Relaxed surfaces of YOCl (Pmmn)

Miller indices refer to the conventional cell with roughly a = 4.2 Å, b = 3.8 Å, c = 8.5 Å. A slab's termination, or an adsorbate's site, needn't be the most stable one. Unless it was free, the lattice is the bulk crystal's, which may come from another functional.

A (001) slab (4 Cl, 4 O and 4 Y atoms), relaxed in r2SCAN:
12
Lattice="3.7756 0 0 0 4.1678 0 0 0 29.8076" pbc="T T F"
Cl 0.944 1.042 7.652
Y 2.832 1.042 9.55
O 2.832 3.126 10.343
O 0.944 1.042 10.863
Y 0.944 3.126 11.657
Cl 2.832 3.126 13.553
Cl 0.944 1.042 16.254
Y 2.832 1.042 18.151
O 2.832 3.126 18.945
O 0.944 1.042 19.464
Y 0.944 3.126 20.258
Cl 2.832 3.126 22.156
